Relaxed structures from a DFT study of the 180° domain wall on (11-20) in wurtzite MgTe

They can include metastable forms and reference structures, such as a clean host or a free molecule. Learned potentials proposed many of the starting structures, and made any amorphous part.

The unit cell (MgTe), relaxed in r2SCAN+rVV10:
{"group": "P6_3mc", "cell": {"a": 4.421, "c": 7.617}, "sites": [["Mg", "2b", "1/3", "2/3", 0.0675], ["Te", "2b", "1/3", "2/3", 0.4325]]}

The unit cell (MgTe), relaxed in LDA:
{"group": "P6_3mc", "cell": {"a": 4.375, "c": 7.541}, "sites": [["Mg", "2b", "1/3", "2/3", 0.0676], ["Te", "2b", "1/3", "2/3", 0.4324]]}

The unit cell (MgTe), relaxed in HSE06:
{"group": "P6_3mc", "cell": {"a": 4.44, "c": 7.629}, "sites": [["Mg", "2b", "1/3", "2/3", 0.067], ["Te", "2b", "1/3", "2/3", 0.433]]}

The unit cell (MgTe), relaxed in r2SCAN:
{"group": "P6_3mc", "cell": {"a": 4.439, "c": 7.637}, "sites": [["Mg", "2b", "1/3", "2/3", 0.0672], ["Te", "2b", "1/3", "2/3", 0.4328]]}

The unit cell (MgTe), relaxed in PBEsol:
{"group": "P6_3mc", "cell": {"a": 4.424, "c": 7.613}, "sites": [["Mg", "2b", "1/3", "2/3", 0.0674], ["Te", "2b", "1/3", "2/3", 0.4326]]}
